Relaxed point defects in BaTi5O11 (P21/c)

Each is one defect in a periodic cell, named by the atoms that it adds and removes. Nearby atoms may have rearranged, and its site needn't be the most stable one. Unless it was free, the lattice is the bulk crystal's, which may come from another functional.

O in place of one Ti atom (Ba8O89Ti39, charge -2), loosely relaxed in r2SCAN:
136
Lattice="-6.4271 0 7.5809 -8.662 0 -7.5859 0 -14.092 0" pbc="T T T"
Ti -9.488 -2.256 -6.394
O -8.173 -0.978 -6.278
Ti -8.101 -9.572 -6.138
Ba -9.92 -12.935 -5.844
O -6.595 -10.699 -5.747
O -7.989 -5.932 -5.649
Ti -6.622 -7.175 -5.538
O -10.719 -1.444 -4.99
O -9.306 -10.451 -4.756
O -9.043 -3.376 -4.762
O -7.473 -13.012 -4.59
O -7.544 -8.49 -4.45
Ti -7.483 -4.539 -4.517
O -5.906 -1.141 -4.398
Ti -6.209 -11.799 -4.167
O -5.973 -5.816 -4.043
O -4.414 -10.573 -3.827
O -11.784 -3.566 -3.812
O -10.178 -8.285 -3.594
Ti -9.956 -2.247 -3.412
O -10.269 -12.889 -3.187
Ti -8.661 -9.524 -3.233
O -8.65 -5.684 -3.058
O -8.691 -1.03 -3.017
O -7.146 -10.694 -2.832
O -6.918 -3.698 -2.82
O -5.492 -12.63 -2.573
Ti -5.183 -4.751 -2.618
O -11.355 -6.019 -2.464
O -3.836 -6.015 -2.458
Ti -11.307 -11.636 -2.362
Ti -3.736 -11.62 -2.355
Ti -12.608 -4.676 -2.381
Ba -13.092 -8.241 -2.064
O -3.561 -1.276 -2.067
O -11.027 -1.189 -2.107
Ba -5.577 -8.196 -2.037
Ti -9.736 -6.882 -2.012
O -9.817 -10.458 -1.946
O -2.279 -10.441 -1.949
Ti -2.113 -13.992 -1.776
Ti -9.623 -13.946 -1.781
O -9.579 -3.368 -1.849
O -2.091 -3.412 -1.824
O -8.322 -8.34 -1.723
Ba -6.306 -1.172 -1.743
Ti -8.145 -4.587 -1.519
O -8.015 -13.063 -1.299
Ti -6.707 -11.8 -1.173
O -13.861 -5.746 -1.195
O -6.364 -5.601 -1.22
O -12.247 -3.276 -1.244
O -12.503 -10.718 -0.981
O -4.948 -10.705 -0.973
O -4.758 -3.628 -0.942
O -10.68 -8.134 -0.807
O -3.154 -8.094 -0.786
O -10.755 -12.708 -0.681
O -3.225 -12.704 -0.678
O -9.132 -5.865 -0.588
O -1.576 -5.859 -0.573
Ti -10.8 -2.39 -0.541
Ti -3.273 -2.428 -0.531
Ti -9.434 -9.324 -0.378
Ti -1.897 -9.308 -0.391
O -9.207 -1.193 -0.207
O -1.749 -1.177 -0.186
O -12.842 -5.246 -0.099
O -0.092 -10.582 -0.034
O -7.605 -10.541 -0.033
O -7.476 -3.566 0.047
O -0.044 -3.422 -0.013
O -13.388 -12.864 0.192
O -5.842 -12.861 0.206
Ti -5.707 -4.752 0.382
Ti -11.84 -11.643 0.528
Ti -4.298 -11.646 0.534
O -12.095 -6.216 0.518
O -13.607 -8.267 0.608
O -5.976 -8.214 0.621
O -4.356 -1.372 0.673
O -11.853 -1.328 0.686
O -4.431 -5.981 0.81
O -10.36 -10.455 0.952
O -2.821 -10.455 0.954
O -10.146 -3.353 0.956
O -2.615 -3.357 0.986
O -8.726 -8.492 1.223
O -1.194 -8.521 1.23
Ti -8.351 -2.295 1.183
O -7.037 -1.018 1.308
Ti -6.964 -9.496 1.447
Ba -8.782 -12.933 1.743
O -6.788 -5.772 1.73
O -5.486 -10.687 1.843
Ti -5.425 -0.158 1.788
Ti -12.985 -0.12 1.786
Ti -5.308 -7.146 2.037
Ba -9.571 -5.841 2.026
O -5.286 -3.659 1.972
O -12.738 -3.62 2.033
O -11.537 -12.799 2.07
O -4.003 -12.813 2.076
Ba -2.005 -5.842 2.125
Ti -11.359 -2.468 2.337
O -11.278 -8.026 2.408
Ti -3.794 -2.52 2.38
O -3.719 -8.069 2.492
Ti -9.987 -9.273 2.597
Ti -2.395 -9.322 2.602
O -9.55 -1.451 2.579
O -8.174 -10.418 2.818
O -7.931 -3.415 2.853
O -6.359 -13.039 3
O -6.445 -8.43 3.123
O -4.8 -1.193 3.191
Ti -6.4 -4.682 3.306
Ti -5.122 -11.802 3.401
O -4.941 -5.881 3.594
O -3.291 -10.597 3.756
O -10.661 -3.477 3.851
O -9.086 -8.259 3.993
Ti -8.874 -2.322 4.144
Ti -7.54 -9.481 4.31
O -9.177 -12.915 4.401
O -7.548 -5.684 4.492
O -7.623 -1.076 4.618
O -6.042 -10.691 4.747
O -5.79 -3.732 4.842
O -4.386 -12.638 5.004
Ti -8.651 -6.87 5.59
Ba -5.183 -1.154 5.847
O -7.224 -8.324 5.87
Ti -7.025 -4.509 6.214
O -6.934 -13.08 6.28
Ti -5.617 -11.824 6.392

O in place of one Ti atom (Ba8O89Ti39, charge -4), loosely relaxed in r2SCAN:
136
Lattice="-6.4271 0 7.5809 -8.662 0 -7.5859 0 -14.092 0" pbc="T T T"
Ti -9.457 -2.308 -6.375
Ti -8.059 -9.524 -6.116
O -8.159 -1.173 -6.105
O -7.875 -5.769 -5.864
Ba -9.883 -12.951 -5.813
Ti -6.435 -7.191 -5.555
O -6.737 -10.58 -5.528
O -10.716 -1.487 -5.012
O -9.327 -10.396 -4.736
O -9.117 -3.513 -4.747
O -7.476 -13.029 -4.61
O -7.595 -8.341 -4.428
O -5.903 -1.194 -4.401
Ti -6.137 -11.813 -4.314
Ti -7.578 -4.616 -4.314
O -6.018 -5.81 -3.99
O -4.379 -10.571 -3.81
O -11.832 -3.497 -3.77
O -10.213 -8.284 -3.531
Ti -9.983 -2.339 -3.411
O -10.298 -12.885 -3.186
Ti -8.616 -9.499 -3.224
O -8.629 -5.694 -3.102
O -8.682 -1.173 -3.075
O -7.152 -10.655 -2.783
O -6.917 -3.678 -2.811
O -5.488 -12.609 -2.56
Ti -12.674 -4.713 -2.601
Ti -5.14 -4.744 -2.612
O -11.357 -5.988 -2.488
O -3.828 -6.028 -2.487
Ti -3.762 -11.655 -2.354
Ba -5.573 -8.217 -2.06
Ba -13.195 -7.987 -2.109
O -11.056 -1.324 -2.107
O -3.542 -1.291 -2.086
Ti -11.254 -11.743 -2.003
Ti -9.786 -6.973 -2.003
Ti -9.596 -13.974 -1.892
O -9.816 -10.468 -1.879
O -2.268 -10.441 -1.943
O -9.606 -3.459 -1.848
Ba -6.271 -1.155 -1.775
O -8.321 -8.317 -1.719
O -7.958 -13.117 -1.377
O -12.648 -10.351 -1.385
Ti -8.13 -4.615 -1.433
Ti -6.722 -11.787 -1.243
O -13.915 -5.573 -1.218
O -6.354 -5.604 -1.214
Ti -14.101 -11.825 -1.044
O -4.949 -10.705 -0.962
O -12.272 -3.635 -0.959
O -4.726 -3.639 -0.959
O -10.684 -8.088 -0.78
O -3.137 -8.107 -0.804
O -10.585 -12.968 -0.723
O -3.209 -12.712 -0.684
O -9.115 -5.892 -0.6
O -1.573 -5.894 -0.624
Ti -10.745 -2.444 -0.519
Ti -3.222 -2.419 -0.526
O -12.33 -11.271 -0.336
Ti -9.439 -9.358 -0.31
Ti -1.869 -9.317 -0.336
O -9.178 -1.298 -0.238
O -1.663 -1.217 -0.207
O -0.054 -10.562 -0.01
O -7.612 -10.537 -0.019
O -15.018 -3.577 0.03
O -7.458 -3.583 0.048
O -13.697 -13.222 0.207
O -5.83 -12.872 0.211
Ti -13.202 -4.755 0.393
Ti -5.643 -4.767 0.381
Ti -4.306 -11.661 0.541
O -13.483 -8.216 0.62
O -5.922 -8.226 0.61
O -11.843 -1.399 0.656
O -4.312 -1.385 0.662
O -11.946 -5.976 0.801
O -4.386 -5.983 0.806
O -2.809 -10.456 0.956
O -10.272 -10.342 1.02
O -10.114 -3.403 0.961
O -2.622 -3.399 0.957
O -1.19 -8.492 1.227
O -8.656 -8.431 1.231
Ti -8.354 -2.297 1.185
O -7.053 -1.014 1.301
Ti -6.944 -9.499 1.459
Ba -8.976 -12.862 1.615
Ti -12.96 -14.076 1.682
O -6.748 -5.768 1.723
Ti -5.503 -0.052 1.799
O -5.469 -10.691 1.852
O -12.843 -3.646 1.95
O -5.288 -3.637 1.948
Ti -5.299 -7.195 2.033
Ba -9.51 -5.881 2.05
Ba -1.964 -5.92 2.037
O -11.569 -12.872 2.135
O -3.982 -12.822 2.061
Ti -11.39 -2.42 2.347
Ti -3.812 -2.427 2.319
O -3.711 -8.055 2.516
O -11.251 -8.028 2.527
Ti -9.942 -9.349 2.551
O -9.576 -1.46 2.555
Ti -2.42 -9.407 2.678
O -8.17 -10.403 2.811
O -7.943 -3.418 2.849
O -6.336 -13.007 2.993
O -6.411 -8.415 3.114
O -4.802 -1.163 3.17
Ti -6.444 -4.594 3.253
Ti -5.025 -11.756 3.461
O -4.902 -5.811 3.594
O -3.295 -10.665 3.693
O -10.689 -3.501 3.824
O -9.014 -8.224 4.014
Ti -8.887 -2.261 4.179
O -9.181 -12.911 4.377
Ti -7.527 -9.551 4.37
O -7.528 -5.68 4.461
O -7.598 -1.067 4.583
O -6.055 -10.709 4.682
O -5.799 -3.666 4.766
O -4.356 -12.647 5.08
Ti -8.665 -6.964 5.513
O -8.482 -3.406 5.727
Ti -8.448 -13.912 5.799
Ba -5.17 -1.161 5.837
O -7.192 -8.342 5.878
Ti -7.035 -4.596 6.142
O -6.938 -13.003 6.173

O in place of one Ti atom (Ba8O89Ti39, charge +3, atomic moments summing to 0.9 μB), loosely relaxed in r2SCAN:
136
Lattice="-6.4271 0 7.5809 -8.662 0 -7.5859 0 -14.092 0" pbc="T T T"
Ti -9.469 -2.224 -6.386
O -8.127 -1.008 -6.324
Ti -8.111 -9.531 -6.133
O -7.75 -5.741 -5.927
Ba -9.882 -12.904 -5.832
O -6.615 -10.664 -5.742
Ti -6.507 -7.26 -5.405
O -10.663 -1.443 -5.025
O -9.255 -10.387 -4.754
O -8.982 -3.357 -4.783
O -7.475 -13.041 -4.599
O -7.576 -8.342 -4.386
Ti -7.509 -4.552 -4.376
O -5.895 -1.195 -4.42
Ti -6.289 -11.734 -4.18
O -5.947 -5.782 -4.056
O -4.43 -10.597 -3.843
O -11.754 -3.435 -3.722
O -10.318 -8.333 -3.649
Ti -9.943 -2.285 -3.4
O -12.12 -6.141 -3.308
O -10.244 -12.858 -3.178
Ti -8.853 -9.289 -3.174
O -8.533 -5.515 -3.166
O -8.701 -1.046 -3.008
O -7.196 -10.736 -2.81
O -6.873 -3.619 -2.809
O -5.508 -12.664 -2.608
Ti -5.08 -4.777 -2.607
O -3.788 -6.045 -2.502
Ti -12.761 -4.515 -2.55
Ti -3.775 -11.67 -2.396
Ti -11.322 -11.629 -2.34
Ba -13.204 -8.305 -2.129
O -11.041 -1.268 -2.081
O -3.525 -1.304 -2.073
O -2.281 -10.489 -1.956
Ba -5.588 -8.264 -2.048
O -9.965 -10.317 -1.876
Ti -2.075 -13.954 -1.769
Ti -9.614 -13.935 -1.823
O -9.576 -3.425 -1.85
Ti -8.051 -4.564 -1.65
Ba -6.263 -1.147 -1.745
O -8.266 -8.484 -1.576
O -8.023 -13.099 -1.29
Ti -6.687 -11.848 -1.282
O -13.886 -5.552 -1.222
O -6.383 -5.623 -1.25
O -10.096 -6.617 -1.145
O -4.966 -10.761 -0.988
O -12.528 -10.71 -0.983
O -4.711 -3.68 -0.951
O -12.235 -3.627 -0.963
O -3.135 -8.143 -0.801
O -3.223 -12.757 -0.706
O -10.756 -12.699 -0.686
O -1.566 -5.91 -0.62
O -9.375 -5.825 -0.463
Ti -3.197 -2.478 -0.513
Ti -10.722 -2.371 -0.501
Ti -1.874 -9.405 -0.354
O -11.526 -6.854 -0.434
Ti -9.057 -9.588 -0.326
O -9.182 -1.246 -0.22
O -1.686 -1.234 -0.215
O -7.614 -10.664 0.042
O -0.07 -10.516 -0.049
O -14.968 -3.54 0
O -7.473 -3.663 0.055
O -13.391 -12.855 0.196
O -5.81 -12.938 0.187
Ti -5.664 -4.776 0.337
Ti -13.426 -4.546 0.322
Ti -11.836 -11.653 0.525
Ti -4.307 -11.741 0.499
O -5.999 -8.287 0.574
O -11.704 -6.015 0.578
O -13.494 -8.19 0.677
O -4.41 -6.027 0.738
O -11.812 -1.356 0.666
O -4.285 -1.423 0.677
O -2.783 -10.534 0.916
O -10.379 -10.428 0.943
O -10.094 -3.385 0.962
O -2.535 -3.398 0.974
Ti -8.325 -2.338 1.126
O -8.75 -8.508 1.191
O -1.176 -8.521 1.189
O -7.005 -1.085 1.277
Ti -6.872 -9.556 1.586
Ba -8.785 -12.989 1.729
O -5.457 -10.739 1.833
O -6.698 -5.787 1.806
Ti -12.966 -0.097 1.8
Ti -5.449 -0.145 1.76
Ti -5.271 -7.247 1.89
O -12.705 -3.665 1.857
O -5.219 -3.688 1.955
O -11.553 -12.794 2.057
O -3.988 -12.846 2.07
Ba -1.886 -5.953 2.066
Ba -9.463 -5.893 2.329
Ti -11.274 -2.447 2.342
Ti -3.747 -2.432 2.333
O -3.737 -8.151 2.357
O -11.264 -8.048 2.474
Ti -2.42 -9.412 2.568
Ti -9.971 -9.35 2.552
O -9.541 -1.48 2.559
O -8.203 -10.445 2.8
O -7.928 -3.431 2.836
O -6.348 -13.08 2.982
O -6.43 -8.485 3.094
Ti -6.473 -4.476 3.16
O -4.773 -1.198 3.17
Ti -5.088 -11.857 3.408
O -3.314 -10.647 3.732
O -4.784 -6.012 3.651
O -10.656 -3.512 3.827
O -9.055 -8.281 3.989
Ti -8.877 -2.231 4.202
O -9.17 -12.939 4.387
Ti -7.586 -9.582 4.36
O -7.456 -5.663 4.458
O -7.588 -1.056 4.589
O -6.041 -10.722 4.726
O -5.75 -3.64 4.726
O -4.378 -12.655 5.021
Ti -8.661 -7.036 5.595
O -8.469 -3.423 5.719
O -7.213 -8.376 5.846
Ba -5.157 -1.088 5.84
Ti -7.08 -4.668 6.046
O -6.927 -13.067 6.295
Ti -5.592 -11.81 6.4

O in place of one Ti atom (Ba8O89Ti39, charge -1, atomic moments summing to 0.9 μB), loosely relaxed in r2SCAN:
136
Lattice="-6.4271 0 7.5809 -8.662 0 -7.5859 0 -14.092 0" pbc="T T T"
Ti -9.479 -2.262 -6.415
O -8.174 -0.978 -6.302
Ti -8.099 -9.574 -6.134
Ba -9.911 -12.938 -5.83
O -6.599 -10.706 -5.732
O -8.001 -5.982 -5.558
Ti -6.627 -7.238 -5.382
O -10.711 -1.434 -5.015
O -9.284 -10.448 -4.751
O -9.026 -3.378 -4.787
O -7.467 -13.039 -4.589
Ti -7.486 -4.548 -4.487
O -7.514 -8.495 -4.379
O -5.91 -1.168 -4.428
Ti -6.213 -11.825 -4.16
O -5.956 -5.833 -4.024
O -11.739 -3.549 -3.881
O -4.42 -10.564 -3.813
O -10.169 -8.3 -3.577
Ti -9.939 -2.242 -3.437
O -10.279 -12.911 -3.167
Ti -8.69 -9.58 -3.171
O -8.63 -5.693 -3.036
O -8.7 -1.017 -3.023
O -7.158 -10.719 -2.817
O -6.906 -3.702 -2.818
Ti -12.581 -4.672 -2.651
O -5.491 -12.635 -2.561
Ti -5.161 -4.739 -2.613
O -11.351 -6.027 -2.525
O -3.823 -6.008 -2.446
Ti -11.318 -11.665 -2.35
Ti -3.738 -11.613 -2.346
O -11.049 -1.257 -2.112
O -3.563 -1.261 -2.091
Ba -13.072 -8.247 -2.046
Ba -5.567 -8.191 -1.988
Ti -9.737 -6.882 -2.024
O -9.83 -10.462 -1.91
O -2.278 -10.427 -1.931
O -9.556 -3.374 -1.881
Ti -2.093 -13.981 -1.78
Ba -6.311 -1.171 -1.769
Ti -9.635 -13.973 -1.744
O -8.334 -8.349 -1.703
Ti -8.132 -4.59 -1.499
O -8.032 -13.075 -1.279
Ti -6.718 -11.807 -1.161
O -13.804 -5.687 -1.169
O -6.36 -5.6 -1.213
O -12.206 -3.509 -1.241
O -12.499 -10.716 -0.971
O -4.957 -10.705 -0.965
O -4.752 -3.618 -0.949
O -10.692 -8.098 -0.772
O -3.13 -8.068 -0.762
O -10.765 -12.723 -0.668
O -3.217 -12.695 -0.672
O -9.151 -5.857 -0.585
O -1.531 -5.843 -0.601
Ti -10.828 -2.494 -0.579
Ti -3.263 -2.411 -0.552
Ti -1.888 -9.305 -0.377
Ti -9.453 -9.297 -0.34
O -9.225 -1.221 -0.228
O -1.753 -1.169 -0.206
O -0.071 -10.557 -0.032
O -7.605 -10.537 -0.018
O -13.206 -5.315 0.066
O -7.462 -3.562 0.05
O -13.382 -12.865 0.194
O -5.837 -12.861 0.216
O -12.205 -6.095 0.373
Ti -5.688 -4.742 0.374
Ti -11.839 -11.632 0.544
Ti -4.282 -11.643 0.535
O -5.974 -8.208 0.64
O -11.876 -1.385 0.648
O -13.56 -8.234 0.679
O -4.347 -1.366 0.671
O -4.427 -5.978 0.815
O -10.136 -3.382 0.948
O -2.602 -3.349 0.948
O -10.363 -10.449 0.975
O -2.815 -10.445 0.962
Ti -8.365 -2.278 1.143
O -8.721 -8.481 1.241
O -1.17 -8.517 1.247
O -7.045 -1.004 1.294
Ti -6.965 -9.499 1.463
O -6.782 -5.759 1.731
Ba -8.788 -12.917 1.75
Ti -12.979 -0.135 1.763
Ti -5.462 -0.114 1.786
O -5.481 -10.677 1.855
Ti -5.304 -7.146 2.044
O -12.736 -3.668 2.029
O -5.277 -3.643 1.964
O -11.537 -12.809 2.073
O -4.001 -12.802 2.082
Ba -1.979 -5.854 2.052
Ba -9.553 -5.846 2.054
Ti -11.371 -2.496 2.299
Ti -3.805 -2.448 2.305
O -11.258 -8.008 2.416
O -3.71 -8.06 2.507
O -9.563 -1.44 2.547
Ti -9.979 -9.273 2.627
Ti -2.387 -9.32 2.617
O -8.175 -10.41 2.831
O -7.936 -3.399 2.84
O -6.361 -13.024 3.001
O -6.437 -8.42 3.139
O -4.798 -1.175 3.175
Ti -6.45 -4.626 3.268
Ti -5.111 -11.782 3.401
O -4.937 -5.846 3.601
O -3.284 -10.603 3.764
O -10.658 -3.476 3.837
O -9.076 -8.253 4.012
Ti -8.896 -2.271 4.113
Ti -7.524 -9.48 4.326
O -9.175 -12.899 4.406
O -7.552 -5.661 4.467
O -7.621 -1.058 4.597
O -6.03 -10.685 4.753
O -5.778 -3.717 4.809
O -4.385 -12.642 5.012
Ti -8.645 -6.873 5.587
O -8.533 -3.394 5.721
O -7.208 -8.318 5.879
Ba -5.171 -1.194 5.857
Ti -7.061 -4.463 6.149
O -6.92 -13.078 6.281
Ti -5.602 -11.828 6.399
O -6.467 -3.404 7.521

O in place of one Ti atom (Ba8O89Ti39, charge -3, atomic moments summing to 0.9 μB), loosely relaxed in r2SCAN:
136
Lattice="-6.4271 0 7.5809 -8.662 0 -7.5859 0 -14.092 0" pbc="T T T"
Ti -9.48 -2.268 -6.407
O -8.18 -0.971 -6.278
Ti -8.069 -9.499 -6.154
Ba -9.912 -12.919 -5.849
O -6.603 -10.678 -5.76
Ti -6.555 -7.073 -5.605
O -8.101 -5.933 -5.546
O -6.375 -3.596 -5.501
O -10.735 -1.417 -4.995
O -9.282 -10.424 -4.794
O -9.086 -3.374 -4.754
O -7.475 -13.008 -4.595
O -7.559 -8.44 -4.488
Ti -7.558 -4.559 -4.477
O -5.905 -1.135 -4.396
Ti -6.212 -11.787 -4.179
O -5.988 -5.796 -4.056
O -4.396 -10.646 -3.845
O -11.804 -3.496 -3.798
O -10.191 -8.275 -3.615
Ti -10.026 -2.265 -3.42
Ti -8.644 -9.471 -3.283
O -10.296 -12.918 -3.19
O -8.67 -5.666 -3.018
O -8.742 -1.047 -3.003
O -7.145 -10.677 -2.852
O -6.935 -3.694 -2.79
O -5.515 -12.639 -2.579
Ti -5.207 -4.74 -2.63
O -3.847 -6.009 -2.474
Ti -11.29 -11.62 -2.378
Ti -3.735 -11.638 -2.353
O -11.38 -6.024 -2.449
Ti -12.689 -4.716 -2.419
Ba -13.129 -8.188 -2.1
Ba -5.576 -8.19 -2.075
O -3.56 -1.275 -2.072
O -11.087 -1.242 -2.078
O -9.805 -10.464 -1.974
O -2.28 -10.441 -1.958
Ti -9.751 -6.866 -1.985
Ti -9.651 -13.981 -1.773
Ti -2.11 -13.997 -1.756
O -9.606 -3.38 -1.844
O -8.333 -8.329 -1.731
Ba -6.308 -1.181 -1.742
Ti -8.158 -4.572 -1.473
O -8.045 -13.071 -1.306
Ti -6.731 -11.807 -1.197
O -6.375 -5.599 -1.221
O -12.261 -3.473 -1.136
O -12.5 -10.704 -1.004
O -4.961 -10.701 -0.992
O -4.764 -3.615 -0.954
O -10.713 -8.165 -0.851
O -3.157 -8.092 -0.799
O -10.772 -12.71 -0.687
O -3.233 -12.703 -0.677
O -9.129 -5.875 -0.554
O -1.591 -5.852 -0.581
Ti -3.203 -2.504 -0.598
Ti -10.838 -2.475 -0.536
Ti -9.452 -9.337 -0.398
Ti -1.891 -9.301 -0.404
O -9.247 -1.207 -0.208
O -1.751 -1.173 -0.188
O -0.065 -10.528 -0.055
O -7.621 -10.535 -0.049
O -0.049 -3.405 -0.032
O -7.48 -3.549 0.056
O -13.398 -12.85 0.181
O -5.856 -12.849 0.186
Ti -5.702 -4.732 0.364
Ti -11.858 -11.646 0.505
Ti -4.313 -11.621 0.526
O -12.471 -5.622 0.548
O -13.537 -8.185 0.581
O -5.998 -8.204 0.596
O -11.879 -1.358 0.681
O -4.357 -1.354 0.671
O -11.483 -6.45 0.822
O -4.434 -5.977 0.765
O -10.374 -10.455 0.94
O -2.817 -10.449 0.935
O -10.156 -3.379 0.982
O -2.61 -3.351 0.986
O -8.755 -8.493 1.214
O -1.183 -8.496 1.207
Ti -8.383 -2.261 1.184
O -7.055 -0.999 1.286
Ti -6.981 -9.491 1.433
Ba -8.791 -12.926 1.75
O -6.775 -5.751 1.708
Ti -5.414 -0.16 1.735
O -5.492 -10.672 1.825
Ti -12.984 -0.125 1.787
O -5.283 -3.636 1.941
Ti -5.317 -7.131 1.999
O -11.548 -12.8 2.052
O -4.01 -12.801 2.056
Ba -2.05 -5.823 2.128
Ba -9.379 -5.84 2.221
Ti -11.388 -2.494 2.333
Ti -3.798 -2.464 2.359
O -3.727 -8.066 2.461
Ti -10.007 -9.294 2.6
Ti -2.391 -9.31 2.586
O -11.348 -8.152 2.619
O -9.557 -1.445 2.576
O -8.159 -10.426 2.807
O -7.93 -3.404 2.836
O -6.374 -13.022 2.982
O -6.452 -8.409 3.103
O -4.818 -1.163 3.182
Ti -6.376 -4.612 3.285
Ti -5.137 -11.813 3.39
O -4.921 -5.836 3.519
O -3.275 -10.593 3.733
O -10.667 -3.485 3.847
O -9.067 -8.258 3.986
Ti -8.856 -2.312 4.155
Ti -7.548 -9.47 4.296
O -9.179 -12.932 4.404
O -7.555 -5.661 4.461
O -7.613 -1.063 4.62
O -6.038 -10.673 4.734
O -5.797 -3.636 4.773
O -4.396 -12.629 4.993
Ti -8.661 -6.853 5.593
O -8.529 -3.409 5.733
O -7.226 -8.311 5.858
Ba -5.183 -1.176 5.865
O -5.313 -5.659 6.185
Ti -6.854 -4.638 6.211
O -6.937 -13.062 6.284
Ti -5.619 -11.799 6.372

Ba in place of one O atom (Ba9O87Ti40, charge +4), loosely relaxed in r2SCAN:
136
Lattice="-6.4271 0 7.5809 -8.662 0 -7.5859 0 -14.092 0" pbc="T T T"
O -8.559 -3.671 -7.495
Ba -8.726 -6.581 -6.83
Ti -9.5 -2.294 -6.403
O -8.157 -1.065 -6.299
Ti -8.001 -9.715 -6.106
Ba -9.913 -12.949 -5.848
O -6.534 -10.75 -5.713
O -6.492 -3.601 -5.608
Ti -6.211 -7.383 -5.382
O -10.68 -1.467 -5.034
O -9.106 -3.502 -4.776
O -9.248 -10.452 -4.733
O -7.455 -13.06 -4.588
O -7.517 -8.411 -4.448
O -5.903 -1.185 -4.413
Ti -6.164 -11.872 -4.165
Ti -7.524 -4.454 -4.169
O -6.165 -5.837 -4.056
O -11.853 -3.45 -3.75
O -10.163 -8.247 -3.603
Ti -9.991 -2.299 -3.399
O -10.258 -12.884 -3.212
Ti -8.625 -9.548 -3.212
O -8.671 -5.648 -3.146
O -8.712 -1.074 -3.044
O -7.111 -10.692 -2.84
O -6.917 -3.596 -2.771
O -5.464 -12.651 -2.559
O -3.871 -6.096 -2.601
Ti -12.772 -4.769 -2.592
Ti -5.089 -4.765 -2.581
O -11.408 -6.007 -2.476
Ti -11.284 -11.623 -2.362
Ti -3.729 -11.656 -2.343
Ba -13.013 -8.298 -2.092
Ti -9.785 -6.937 -2.068
O -3.543 -1.252 -2.084
O -11.044 -1.249 -2.109
Ba -5.596 -8.238 -1.972
Ti -9.582 -13.936 -1.867
O -9.803 -10.429 -1.941
O -9.583 -3.391 -1.853
Ti -2.062 -13.939 -1.764
O -8.341 -8.318 -1.714
Ba -6.283 -1.114 -1.74
Ti -8.18 -4.605 -1.388
O -8.006 -13.066 -1.343
O -6.387 -5.581 -1.268
Ti -6.71 -11.791 -1.197
O -13.93 -5.505 -1.248
O -12.221 -3.538 -1.064
O -12.459 -10.747 -0.957
O -4.93 -10.726 -0.973
O -4.7 -3.685 -0.996
O -10.68 -8.066 -0.772
O -3.118 -8.128 -0.821
O -10.715 -12.728 -0.697
O -3.191 -12.72 -0.667
O -1.752 -5.764 -0.73
O -9.17 -5.882 -0.62
Ti -3.265 -2.388 -0.517
Ti -10.674 -2.31 -0.522
Ti -1.935 -9.436 -0.38
Ti -9.425 -9.296 -0.368
O -9.192 -1.201 -0.214
O -1.68 -1.25 -0.221
O -7.602 -10.552 -0.043
O -0.061 -10.611 -0.017
O -7.474 -3.588 0.059
O -13.347 -12.902 0.202
O -5.843 -12.873 0.21
Ti -5.665 -4.794 0.337
Ti -13.137 -4.332 0.26
Ti -11.771 -11.729 0.509
Ti -4.302 -11.674 0.534
O -5.976 -8.255 0.616
O -13.406 -8.375 0.683
O -4.454 -6.051 0.743
O -11.865 -1.39 0.659
O -4.332 -1.36 0.654
O -12.521 -5.939 0.944
O -10.152 -3.385 0.947
O -10.323 -10.465 0.98
O -2.828 -10.467 0.973
O -2.599 -3.358 0.953
O -1.168 -8.63 1.231
O -8.677 -8.533 1.232
Ti -8.321 -2.317 1.208
O -7.04 -1.037 1.304
Ti -6.941 -9.578 1.442
Ba -8.774 -12.968 1.736
O -6.766 -5.769 1.705
Ti -13.009 -0.139 1.767
Ti -5.475 -0.083 1.766
O -5.462 -10.699 1.853
O -5.231 -3.661 1.902
Ti -5.386 -7.227 2.007
Ba -9.471 -5.863 2.03
O -11.515 -12.857 2.075
O -3.995 -12.819 2.08
Ti -11.303 -2.429 2.344
Ba -2.51 -5.591 2.396
Ti -3.792 -2.391 2.352
O -3.726 -8.053 2.493
O -11.069 -8.05 2.547
O -9.601 -1.449 2.546
Ti -9.794 -9.47 2.612
Ti -2.407 -9.306 2.618
O -7.948 -3.383 2.823
O -8.111 -10.448 2.851
O -6.352 -13.027 3
O -6.404 -8.433 3.139
Ti -6.429 -4.535 3.159
O -4.807 -1.146 3.16
Ti -5.076 -11.813 3.411
O -4.912 -5.791 3.571
O -10.785 -10.633 3.743
O -3.273 -10.579 3.765
O -10.719 -3.522 3.797
O -8.975 -8.299 4.019
Ti -8.89 -2.201 4.172
O -9.139 -12.915 4.409
Ti -7.43 -9.478 4.39
O -7.534 -5.634 4.414
O -7.605 -1.037 4.567
O -5.84 -3.624 4.721
O -5.977 -10.686 4.774
O -4.346 -12.642 5.005
Ti -8.701 -6.986 5.5
O -8.643 -10.467 5.63
O -8.527 -3.354 5.695
Ba -5.139 -1.111 5.781
O -7.155 -8.298 5.937
Ti -7.134 -4.51 5.939
O -6.885 -13.091 6.283
Ti -5.561 -11.834 6.406
